Relaxed structures: amorphous SiO2/HfO2 with an oxide layer of 75% Ga and 25% Zr

Each slab has the added oxide between SiO2 below and HfO2 above. Learned potentials melted, quenched and relaxed it. DFT then relaxed only its middle, for up to 12 steps.

A slab (Ga6Hf24O109Si24Zr2), relaxed in r2SCAN:
165
Lattice="10.5 0 0 0 10.5 0 0 0 29" pbc="T T F"
O 3.78 10.468 5.314
O 1.109 0.936 5.392
O 9.047 0.356 5.603
O 6.567 9.819 5.572
O 8.426 7.992 5.731
Si 2.573 0.771 6.073
Si 8.095 9.594 6.104
Si 10.237 1.318 6.227
O 10.096 2.97 6.237
O 6.473 6.124 6.229
Si 5.128 10.182 6.237
O 3.135 2.263 6.412
O 8.878 5.301 6.476
Si 7.968 6.648 6.586
O 5.051 3.951 6.757
O 5.435 1.147 6.919
O 4.681 8.892 7.123
Si 4.541 2.48 7.208
Si 9.962 4.317 7.2
Si 5.628 5.337 7.38
O 0.673 5.413 7.479
O 2.347 10.496 7.509
O 8.275 9.634 7.717
O 10.433 0.871 7.782
O 2.32 7.533 7.898
O 4.578 6.407 7.988
Si 3.906 7.888 8.136
O 7.896 7.128 8.155
Si 0.96 6.769 8.373
O 10.276 7.886 8.361
Si 1.273 0.52 8.613
O 9.624 3.639 8.646
O 6.603 4.826 8.578
Si 8.754 8.41 8.669
O 4.354 2.448 8.814
O 1.889 1.832 9.368
O 4.042 8.292 9.657
Si 3.164 2.72 9.893
O 2.738 4.294 9.865
O 1.201 6.414 9.928
O 0.93 10.019 9.89
Si 6.959 5.216 10.093
O 8.288 8.733 10.142
Si 9.552 3.995 10.22
O 8.576 5.315 10.321
O 6.164 6.512 10.634
Si 1.736 5.162 10.795
O 4.427 10.493 10.836
O 8.784 2.744 10.9
O 0.415 4.24 11.038
Si 3.908 9.031 11.044
O 6.492 4.031 11.109
O 3.652 2.498 11.417
Si 0.923 9.483 11.442
Si 8.613 8.702 11.716
O 2.41 8.804 11.703
O 10.228 8.407 11.758
Si 7.536 3.065 11.871
Ga 4.865 1.314 11.972
Si 6.101 7.096 12.136
O 4.823 8.186 12.131
O 6.688 1.733 12.191
O 2.426 5.718 12.157
O 8.219 10.094 12.339
O 7.599 7.626 12.458
O 0.73 0.1 12.595
O 8.167 3.625 13.243
O 5.412 6.201 13.291
Zr 3.445 6.758 13.504
O 5.163 0.477 13.584
Hf 7.382 0.541 13.866
Si 0.37 0.526 14.131
O 1.134 1.956 14.318
O 9.314 0.538 14.55
O 3.496 8.534 14.612
Si 7.761 3.556 14.834
Ga 4.676 9.872 14.881
O 6.618 9.452 15.028
O 7.093 2.107 15.053
O 1.522 6.877 15.123
O 6.84 4.793 15.157
O 3.764 5.677 15.191
O 1.14 10.139 15.298
Ga 1.945 8.576 15.721
O 9.085 3.677 15.771
Ga 5.511 5.691 15.816
Zr 2.31 2.055 15.889
O 3.829 3.283 16.09
O 3.762 0.325 16.157
Ga 2.081 5.451 16.153
O 8.499 7.547 16.238
Si 7.136 8.412 16.216
O 5.875 7.417 16.346
O 1.295 3.794 16.526
Hf 9.797 3.673 17.53
O 2.364 8.56 17.55
O 7.405 9.491 17.483
O 0.186 1.689 17.69
O 5.556 5.074 17.663
O 0.313 5.662 17.729
O 3.038 5.683 17.83
O 2.767 1.891 17.945
O 5.305 1.841 17.992
Hf 4.151 3.597 18.026
Hf 9.307 6.998 18.002
O 10.162 8.95 18.002
Hf 3.993 0.218 18.174
Hf 9.194 0.273 18.213
O 4.848 8.888 18.169
O 8.28 2.215 18.301
O 8.383 5.067 18.362
Ga 3.793 7.364 18.421
O 7.729 7.337 19.238
Hf 6.642 5.506 19.292
Hf 1.244 8.872 19.336
Hf 6.674 1.819 19.42
Hf 1.375 1.939 19.393
Hf 1.523 5.448 19.409
Hf 6.513 8.947 19.354
O 2.48 0.023 19.511
O 2.695 3.738 19.54
O 7.823 0.067 19.676
O 0.133 3.657 19.7
O 10.486 0.253 19.834
O 5.668 3.676 19.812
O 5.27 7.043 19.782
O 10.493 7.119 19.837
O 2.509 7.259 19.774
O 5.309 0.202 19.877
O 1.217 1.912 21.493
O 6.47 1.912 21.498
O 1.22 5.408 21.491
O 6.469 5.414 21.499
O 1.219 8.909 21.492
O 6.473 8.909 21.497
O 3.944 1.915 21.695
O 9.19 1.913 21.686
O 3.943 5.416 21.693
O 9.192 5.416 21.686
O 3.942 8.917 21.695
O 9.194 8.913 21.687
Hf 5.058 0.165 21.986
Hf 10.307 0.165 21.974
Hf 5.059 3.667 21.983
Hf 10.307 3.664 21.972
Hf 5.056 7.167 21.985
Hf 10.309 7.164 21.973
Hf 2.471 1.914 23.079
Hf 7.724 1.912 23.08
Hf 2.47 5.412 23.079
Hf 7.726 5.414 23.08
Hf 2.469 8.913 23.08
Hf 7.726 8.911 23.08
O 1.178 0.164 23.448
O 1.177 3.664 23.447
O 1.177 7.164 23.448
O 3.618 0.165 23.51
O 6.432 0.163 23.455
O 8.873 0.163 23.502
O 3.619 3.664 23.507
O 6.431 3.666 23.456
O 8.871 3.664 23.499
O 3.616 7.164 23.508
O 6.43 7.169 23.455
O 8.874 7.162 23.503

A slab (Ga6Hf24O109Si24Zr2), relaxed in r2SCAN:
165
Lattice="10.5 0 0 0 10.5 0 0 0 29" pbc="T T F"
O 0.8 4.905 5.429
O 2.121 7.28 5.413
O 3.674 9.359 5.718
O 4.831 1.484 5.823
O 0.813 2.128 5.775
O 10.127 7.461 5.784
O 3.021 3.514 5.89
Si 0.868 6.426 5.997
O 6.137 9.443 6.054
Si 1.425 3.586 6.178
O 0.05 10.174 6.187
Si 4.831 10.38 6.297
Si 3.241 7.932 6.385
Si 4.372 2.923 6.579
O 5.405 4.219 6.563
O 4.287 6.705 6.57
Si 9.913 8.779 6.738
O 6.742 6.724 6.806
Si 0.687 0.964 6.925
Si 6.857 8.357 7.05
O 8.355 8.876 6.968
Si 5.452 5.758 7.176
O 1.055 6.288 7.616
O 2.126 0.716 7.667
O 1.073 3.748 7.753
O 2.691 8.242 7.903
O 4.603 10.493 7.889
O 10.264 1.556 8.148
O 4.023 2.496 8.122
O 0.096 8.623 8.2
Si 3.498 0.993 8.52
Si 1.317 7.613 8.506
O 6.269 8.581 8.536
O 5.309 5.519 8.783
Si 0.381 2.865 8.907
O 9.467 3.658 9.277
O 3.226 10.498 9.886
O 1.649 8.045 10.03
Si 7.062 8.593 10.011
Si 5.154 6.471 10.149
O 4.137 7.734 10.127
O 7.46 1.996 10.316
O 1.119 2.459 10.269
O 8.674 8.484 10.401
Si 3.022 8.915 10.421
Si 8.432 3.323 10.472
O 6.544 7.193 10.593
O 6.589 9.996 10.713
O 7.448 4.552 10.791
Si 7.47 0.729 11.314
O 4.999 5.38 11.35
O 8.98 0.217 11.564
O 9.363 2.961 11.733
Si 0.492 2.815 11.773
Si 9.285 9.147 11.791
O 1.031 4.309 11.978
Si 6.381 4.813 11.998
O 2.877 9.052 12.055
O 1.512 6.806 12.283
O 0.294 9.044 12.287
O 6.127 3.43 12.789
Si 1.64 8.308 12.807
O 6.943 1.002 12.862
O 0.8 1.73 12.866
Si 1.133 5.466 13.082
O 7.039 5.812 13.081
O 8.418 8.578 13.085
Si 6.827 2.375 13.784
O 10.153 5.724 13.783
O 2.374 5.174 14.025
O 3.313 1.651 14.082
O 5.534 9.482 14.155
Zr 8.355 6.46 14.304
Ga 7.416 9.568 14.292
O 8.219 2.81 14.43
O 1.806 8.305 14.444
Ga 1.58 1.716 14.48
Ga 4.503 0.475 14.576
O 5.742 1.996 14.951
O 7.232 7.872 15.285
O 0.932 3.321 15.44
O 7.744 0.094 15.71
O 0.909 0.589 15.695
Ga 2.299 4.638 15.732
Hf 9.463 3.418 15.845
O 8.233 5.168 15.847
Si 2.048 7.662 15.933
O 4.177 4.566 15.971
Zr 5.376 8.414 16.01
O 3.663 7.283 16.149
O 1.266 6.25 16.249
O 4.191 10.123 16.2
Ga 5.02 2.968 16.382
O 1.605 8.65 17.134
O 9.222 1.934 17.196
O 3.519 2.273 17.316
Hf 0.762 0.173 17.533
O 6.095 6.809 17.502
O 6.092 1.633 17.581
O 6.095 4.19 17.621
Hf 7.832 0.369 17.668
O 9.76 4.359 17.69
O 6.083 9.458 17.678
O 9.502 9.681 17.732
O 2.391 4.709 17.805
Hf 4.415 5.555 17.816
O 9.521 6.824 17.769
Hf 7.882 5.675 17.941
Hf 4.433 0.45 18.124
Ga 0.687 5.707 18.136
O 2.567 10.45 18.413
O 0.893 1.913 18.768
O 4.058 7.232 18.947
Hf 2.636 3.054 19.113
Hf 9.657 2.942 19.178
Hf 9.55 8.262 19.216
Hf 2.451 8.529 19.224
Hf 6.199 2.909 19.272
O 0.983 7.107 19.317
Hf 6.075 8.179 19.276
O 7.92 1.788 19.366
O 7.736 7.038 19.479
O 4.402 1.889 19.625
O 7.864 4.358 19.571
O 4.362 4.453 19.558
O 7.741 9.574 19.601
O 0.789 4.302 19.708
O 0.663 9.585 19.71
O 4.469 9.587 19.721
O 2.572 3.21 21.314
O 6.069 3.212 21.316
O 9.571 3.206 21.318
O 2.572 8.458 21.329
O 6.07 8.459 21.33
O 9.571 8.455 21.328
O 2.572 0.484 21.517
O 6.074 0.484 21.519
O 9.572 0.479 21.522
O 2.571 5.736 21.514
O 6.077 5.736 21.519
O 9.574 5.734 21.515
Hf 0.822 4.621 21.799
Hf 4.323 4.624 21.799
Hf 7.824 4.622 21.803
Hf 0.823 9.87 21.813
Hf 4.322 9.871 21.813
Hf 7.821 9.869 21.815
Hf 2.573 1.96 22.899
Hf 6.073 1.96 22.9
Hf 9.573 1.955 22.901
Hf 2.573 7.203 22.909
Hf 6.074 7.205 22.91
Hf 9.574 7.202 22.909
O 0.823 0.812 23.331
O 4.323 0.813 23.33
O 7.823 0.811 23.335
O 7.818 3.249 23.272
O 0.825 3.25 23.27
O 4.319 3.252 23.27
O 0.822 6.056 23.33
O 4.322 6.057 23.329
O 7.828 6.056 23.333
O 0.823 8.497 23.285
O 4.321 8.497 23.285
O 7.818 8.496 23.286

A slab (Ga6Hf24O109Si24Zr2), relaxed in r2SCAN:
165
Lattice="10.5 0 0 0 10.5 0 0 0 29" pbc="T T F"
O 8.537 1.519 5.399
O 7.627 9.33 5.436
O 7.318 6.586 5.502
O 9.685 7.836 5.632
O 0.241 3.421 5.742
O 8.149 4.062 5.674
O 1.026 5.926 5.906
O 5.529 4.662 6.046
Si 7.677 0.293 6.13
Si 9.214 2.897 6.059
Si 8.112 7.9 6.066
Si 7.079 5.138 6.236
O 2.837 4.144 6.294
Si 1.261 4.443 6.543
Si 0.442 7.311 6.484
O 6.146 0.677 6.564
O 1.574 8.473 6.75
Si 4.309 4.074 6.972
O 4.557 2.524 7.284
O 8.451 0.153 7.548
O 9.367 2.627 7.657
O 7.882 7.853 7.687
O 7.405 5.312 7.828
Si 5.653 1.527 7.883
O 10.353 6.924 7.935
O 3.285 7.091 8.048
Si 2.449 8.462 8.134
O 0.984 4.418 8.163
Si 8.473 1.536 8.416
O 4.376 4.827 8.407
O 7.002 2.208 8.486
O 3.362 9.729 8.482
Si 7.291 6.694 8.676
O 5.745 7.101 8.824
Si 4.351 6.326 8.982
O 5.136 0.776 9.2
O 1.515 8.389 9.435
Si 0.176 7.516 9.453
Si 0.469 4.426 9.667
Si 3.832 0.047 9.78
O 8.954 0.902 9.841
O 9.383 4.292 9.883
O 7.982 6.431 10.113
O 9.721 8.698 10.133
O 0.795 6.066 10.161
O 2.837 1.171 10.382
O 1.125 3.154 10.406
O 3.852 6.339 10.497
O 4.144 9.373 10.824
Si 9.654 10.256 10.762
Si 8.551 5.154 10.978
O 0.506 0.538 11.218
Si 1.564 1.784 11.176
Ga 2.387 6.416 11.506
O 7.513 4.225 11.789
O 6.454 8.848 11.903
O 9.63 5.751 12.032
Si 4.963 9.406 12.212
O 8.815 10.027 12.169
O 2.272 4.89 12.407
O 1.861 7.836 12.45
O 4.957 0.431 12.705
O 1.9 2.278 12.704
Si 7.732 8.959 12.864
O 8.266 7.517 13.222
O 8.911 2.45 13.287
Si 7.845 3.676 13.331
O 4.255 8.437 13.316
Si 2.314 3.744 13.476
Si 9.229 6.257 13.537
Si 2.639 8.581 13.652
O 2.38 10.214 13.722
Zr 3.807 1.262 14.125
O 3.728 3.247 14.062
O 6.552 3.201 14.148
O 8.371 5.016 14.117
O 7.4 9.764 14.234
Hf 9.137 0.688 14.303
O 10.436 6.683 14.472
O 10.214 9.603 14.604
O 1.389 4.113 14.775
O 2.199 8.212 15.171
O 0.236 1.405 15.334
O 5.435 1.017 15.356
Ga 6.637 2.396 15.743
Hf 1.31 9.999 15.717
Ga 0.636 5.728 15.79
O 2.808 0.981 15.917
O 8.043 1.073 16.001
Hf 6.257 9.727 16.046
Ga 0.55 2.991 16.113
O 9.893 4.431 16.294
O 4.981 8.377 16.36
O 1.771 5.799 17.224
O 7.079 3.272 17.279
O 1.879 2.96 17.47
O 0.027 10.017 17.489
O 5.289 0.03 17.646
O 7.725 9.401 17.573
O 2.628 9.62 17.639
O 4.499 2.89 17.689
O 7.335 6.319 17.663
O 9.796 6.543 17.715
O 9.777 2.559 17.801
Ga 3.723 8.057 17.791
Hf 8.909 0.773 17.941
Hf 3.498 1.08 17.853
Hf 8.576 4.681 17.875
O 4.341 6.258 17.873
Hf 3.265 4.538 18.049
Ga 8.531 7.792 18.331
Hf 6.016 2.841 19.143
Hf 0.763 6.288 19.13
O 7.318 1.116 19.155
Hf 0.729 2.747 19.237
Hf 5.974 6.279 19.173
O 2.044 7.805 19.151
Zr 1.082 9.654 19.216
O 2.015 1.078 19.263
Hf 6.199 9.803 19.299
O 1.941 4.542 19.528
O 7.167 4.521 19.46
O 9.891 4.549 19.53
O 4.719 8.28 19.465
O 7.194 7.988 19.629
O 9.983 8.161 19.636
O 10.005 0.933 19.696
O 4.719 1.121 19.705
O 4.657 4.51 19.652
O 0.585 2.811 21.321
O 5.832 2.816 21.3
O 0.583 6.315 21.324
O 5.83 6.32 21.303
O 0.585 9.818 21.322
O 5.83 9.826 21.299
O 3.303 2.818 21.504
O 8.557 2.812 21.508
O 3.301 6.319 21.5
O 8.558 6.316 21.511
O 3.301 9.819 21.502
O 8.557 9.815 21.506
Hf 4.42 1.069 21.783
Hf 9.675 1.064 21.803
Hf 4.419 4.569 21.784
Hf 9.672 4.564 21.805
Hf 4.418 8.07 21.781
Hf 9.674 8.067 21.805
Hf 1.839 2.815 22.903
Hf 7.08 2.814 22.889
Hf 1.84 6.317 22.903
Hf 7.081 6.317 22.89
Hf 1.84 9.817 22.904
Hf 7.081 9.818 22.887
O 0.544 1.068 23.28
O 2.989 1.066 23.32
O 5.788 1.073 23.259
O 8.23 1.063 23.322
O 0.543 4.566 23.28
O 2.987 4.568 23.318
O 5.787 4.571 23.257
O 8.227 4.564 23.321
O 0.544 8.068 23.28
O 2.988 8.067 23.319
O 5.788 8.076 23.253
O 8.228 8.067 23.323

A slab (Ga6Hf24O109Si24Zr2), relaxed in r2SCAN:
165
Lattice="10.5 0 0 0 10.5 0 0 0 29" pbc="T T F"
O 0.289 7.352 5.431
O 8.168 8.371 5.43
O 7.539 0.433 5.59
O 8.546 5.795 5.639
O 2.95 8.216 5.636
O 5.524 9.154 5.561
O 7.878 3.098 5.965
Si 9.219 7.242 5.964
Si 7.068 9.426 6.031
O 3.415 0.221 6.292
O 10.325 4.081 6.336
Si 4.06 9.236 6.29
O 9.895 1.526 6.358
Si 1.636 7.568 6.357
Si 8.265 1.59 6.466
O 1.94 2.366 6.485
Si 8.732 4.411 6.458
Si 0.412 2.685 6.901
O 2.099 6.208 7.13
Si 2.875 1.327 7.335
O 1.203 8.597 7.547
O 9.375 7.399 7.581
O 7.112 9.356 7.663
O 4.313 8.902 7.842
O 7.849 1.303 8.045
O 4.19 2.051 7.981
O 8.316 4.594 8.002
Si 10.303 8.498 8.345
O 9.588 9.929 8.295
O 1.874 0.763 8.525
O 0.317 2.795 8.53
O 5.764 4.244 8.53
O 3.12 4.274 8.555
Si 2.657 5.803 8.605
Si 8.041 10.284 8.631
Si 4.426 3.384 8.884
Si 7.181 4.846 9.089
O 3.954 6.67 9.061
Si 4.397 8.19 9.296
O 7.605 6.376 9.47
Si 1.048 1.783 9.551
O 1.492 6.046 9.734
O 9.98 7.928 9.845
O 5.915 8.196 9.783
O 7.646 9.992 10.151
O 5.066 2.699 10.286
O 10.31 1.189 10.424
O 2.157 2.574 10.439
Si 8.764 6.979 10.423
O 7.314 4.121 10.513
O 3.609 8.691 10.651
Si 6.789 8.871 10.951
Si 6.471 2.864 11.143
O 7.619 1.691 11.153
O 9.598 5.785 11.165
Si 0.777 5.965 11.209
Si 9.217 1.688 11.544
O 7.922 7.849 11.514
Si 2.321 3.381 11.866
O 1.242 4.595 11.888
O 9.532 3.158 12.065
Si 4.293 8.426 12.139
O 5.733 9.277 12.119
O 3.691 4.138 12.229
O 0.908 7.236 12.192
O 4.662 6.897 12.51
O 6.199 3.328 12.648
O 9.505 0.71 12.79
O 1.974 2.23 12.927
Hf 5.199 5.049 13.185
O 3.299 9.073 13.256
Hf 8.849 4.411 13.384
Ga 10.37 7.421 13.701
O 7.198 5.415 13.788
O 0.672 9.591 13.832
Si 10.158 0.339 14.197
O 10.253 5.54 14.288
Si 2.121 9.006 14.346
O 8.919 8.068 14.486
Ga 2.209 2.38 14.669
O 8.269 3.211 14.844
O 1.619 7.527 14.795
O 0.673 1.325 15.115
O 4.884 4.982 15.127
O 8.882 0.131 15.152
O 6.368 0.39 15.188
O 3.843 2.079 15.485
O 2.173 3.952 15.554
Zr 7.45 8.915 15.57
O 2.564 9.928 15.614
Ga 7.723 1.603 15.655
Zr 1.29 5.704 15.808
O 4.991 8.83 15.832
O 6.779 6.89 15.905
Hf 7.08 4.807 15.965
Hf 4.589 0.309 16.116
O 6.167 2.986 16.637
Ga 1.235 0.301 16.707
Hf 4.952 7.04 16.676
Hf 4.063 3.854 16.88
O 3.173 6.034 16.865
O 8.603 4.76 17.132
O 8.135 1.553 17.423
O 0.507 5.881 17.475
O 7.444 9.086 17.469
O 10.255 10.429 17.542
O 5.66 5.206 17.562
O 2.633 0.991 17.67
O 5.588 0.476 17.803
O 2.488 4.017 18.223
O 5.468 7.66 18.53
Hf 6.505 2.222 18.57
O 2.304 8.038 18.564
O 4.484 2.717 18.665
Hf 9.498 1.14 18.937
O 0.282 2.723 18.85
Hf 9.399 4.556 18.922
Hf 2.278 6.071 18.918
Hf 6.157 9.508 19.005
Hf 2.338 2.275 19.187
O 8.173 2.975 19.4
Ga 5.94 6.013 19.352
Ga 2.455 9.535 19.477
O 7.708 5.575 19.648
O 1.062 0.294 19.722
O 7.632 0.255 19.661
O 4.163 5.588 19.711
O 4.199 10.11 19.72
O 0.643 5.336 19.785
O 2.494 1.557 21.317
O 5.99 1.554 21.316
O 9.493 1.552 21.316
O 2.486 6.805 21.312
O 5.993 6.802 21.314
O 9.495 6.802 21.314
O 2.491 4.279 21.507
O 5.993 4.277 21.507
O 9.493 4.274 21.503
O 2.493 9.531 21.508
O 5.992 9.527 21.506
O 9.493 9.526 21.505
Hf 0.743 0.147 21.799
Hf 4.243 0.147 21.8
Hf 7.743 0.144 21.798
Hf 0.741 5.396 21.796
Hf 4.242 5.394 21.795
Hf 7.744 5.394 21.796
Hf 2.492 2.811 22.9
Hf 5.992 2.809 22.899
Hf 9.492 2.81 22.898
Hf 2.491 8.059 22.896
Hf 5.992 8.059 22.895
Hf 9.493 8.059 22.897
O 0.743 1.519 23.271
O 4.243 1.52 23.272
O 7.742 1.518 23.268
O 0.74 3.961 23.325
O 4.242 3.961 23.325
O 7.744 3.96 23.326
O 0.742 6.768 23.27
O 4.238 6.769 23.263
O 7.744 6.768 23.266
O 0.741 9.21 23.326
O 4.243 9.209 23.325
O 7.741 9.209 23.325

A slab (Ga6Hf24O109Si24Zr2), relaxed in r2SCAN:
165
Lattice="10.5 0 0 0 10.5 0 0 0 29" pbc="T T F"
O 8.62 4.161 5.337
O 5.714 4.137 5.529
O 0.747 5.16 5.495
O 2.702 7.331 5.622
O 5.277 7.773 5.808
O 7.341 6.293 5.946
O 3.892 2.138 5.957
Si 7.195 4.681 6.007
O 3.81 9.864 6.134
Si 10.064 4.243 6.156
O 3.202 4.806 6.245
Si 2.022 5.938 6.212
Si 4.367 3.67 6.379
Si 3.845 8.242 6.376
O 0.061 2.708 6.505
O 7.486 8.92 6.595
Si 6.628 7.547 6.662
O 9.301 0.423 6.775
Si 3.911 0.792 6.915
Si 8.727 9.537 7.426
O 7.202 4.192 7.545
O 9.757 8.275 7.508
Si 9.943 1.676 7.63
O 9.688 4.899 7.608
O 1.394 6.51 7.594
O 2.667 0.768 7.925
O 5.21 1.019 7.911
O 4.679 3.568 7.969
O 3.847 7.892 7.98
O 6.277 7.185 8.229
Si 0.535 7.675 8.315
Si 8.517 4.153 8.465
O 8.979 2.593 8.581
O 1.433 8.998 8.558
O 0.371 0.977 8.761
Si 5.148 2.332 8.897
O 8.257 10.079 8.876
Si 1.675 0.043 8.962
Si 4.896 7.31 9.087
O 6.494 2.841 9.669
O 4.367 5.884 9.664
O 10.461 7.09 9.712
O 8.553 4.755 9.926
O 4.133 1.988 10.124
O 4.99 8.263 10.425
O 1.902 0.335 10.524
Si 8.262 10.178 10.51
O 1.9 5.66 10.601
Ga 0.409 1.344 10.853
O 0.158 3.096 10.872
O 7.172 0.795 10.976
Si 3.45 5.512 10.963
Si 0.548 6.431 11.074
O 9.66 0.133 11.162
Si 6.939 2.365 11.171
Si 9.392 4.059 11.153
O 7.815 8.818 11.23
O 3.66 4.068 11.578
Si 4.121 2.536 11.664
O 8.207 3.151 11.823
O 10.031 5.389 11.829
Si 4.66 8.008 12.002
O 3.908 6.556 12.141
O 0.938 7.587 12.086
O 5.685 2.587 12.174
O 3.473 8.944 12.635
O 3.17 1.725 12.673
O 5.959 7.988 13.025
Ga 7.775 8.967 13.014
Ga 1.976 7.866 13.453
O 5.325 0.314 13.576
O 8.128 0.249 13.775
O 9.272 8.231 13.805
Zr 3.46 0.159 13.922
Ga 6.635 1.223 14.415
O 1.616 9.376 14.44
O 0.383 1.788 14.657
Ga 9.631 0.481 14.826
O 7.261 2.942 14.755
Ga 5.644 7.668 14.908
O 2.259 6.925 15.132
O 7.251 8.388 15.303
O 4.256 8.808 15.264
Si 8.855 8.215 15.362
O 1.743 4.155 15.465
Si 0.634 3.019 15.693
O 9.676 3.862 15.789
O 2.736 0.497 15.935
O 5.485 6.134 15.85
Si 8.248 3.067 15.983
O 6.04 0.801 16.092
O 9.396 6.905 16.139
O 9.479 9.596 16.09
Hf 2.51 8.748 16.167
O 8.748 1.546 16.358
Zr 2.181 5.659 16.758
O 0.994 2.41 17.216
O 7.74 3.896 17.34
O 3.745 4.462 17.61
O 1.345 7.68 17.632
Hf 9.151 5.72 17.653
Hf 5.361 5.806 17.721
O 3.721 7.038 17.709
Hf 5.625 0.237 17.81
Hf 2.284 0.845 17.848
O 7.344 9.384 17.845
O 3.741 9.674 17.82
O 0.573 4.98 17.851
Hf 8.911 0.291 17.985
O 7.319 6.41 17.997
O 0.507 10.292 18.052
O 4.23 1.671 18.276
O 7.083 1.331 18.69
O 9.433 2.011 19.063
O 9.397 7.197 19.064
Hf 0.521 3.35 19.174
Hf 0.432 8.589 19.18
Hf 7.627 3.113 19.289
Hf 3.781 3.324 19.283
Hf 7.435 8.033 19.285
Hf 3.999 8.349 19.333
O 2.068 2.046 19.485
O 5.732 4.125 19.546
O 5.562 7.051 19.465
O 9.172 4.463 19.677
O 5.587 9.593 19.741
O 9.124 9.619 19.738
O 2.197 4.524 19.823
O 2.218 9.361 19.832
O 0.431 3.189 21.397
O 3.929 3.195 21.394
O 7.438 3.189 21.396
O 0.434 8.438 21.404
O 3.933 8.443 21.402
O 7.442 8.438 21.405
O 0.43 0.467 21.6
O 3.931 0.469 21.594
O 7.434 0.465 21.598
O 0.432 5.717 21.597
O 3.934 5.721 21.59
O 7.434 5.718 21.594
Hf 2.183 4.607 21.878
Hf 5.683 4.608 21.877
Hf 9.183 4.604 21.882
Hf 2.18 9.855 21.887
Hf 5.681 9.856 21.886
Hf 9.183 9.853 21.891
Hf 0.43 1.944 22.985
Hf 3.93 1.944 22.979
Hf 7.432 1.942 22.983
Hf 0.434 7.19 22.989
Hf 3.935 7.191 22.984
Hf 7.436 7.189 22.988
O 5.679 3.238 23.349
O 2.181 0.798 23.409
O 5.679 0.798 23.407
O 9.18 0.796 23.413
O 2.18 3.239 23.353
O 9.181 3.238 23.358
O 2.187 6.044 23.406
O 5.683 6.045 23.405
O 9.182 6.043 23.41
O 2.182 8.487 23.361
O 5.685 8.487 23.358
O 9.186 8.485 23.367
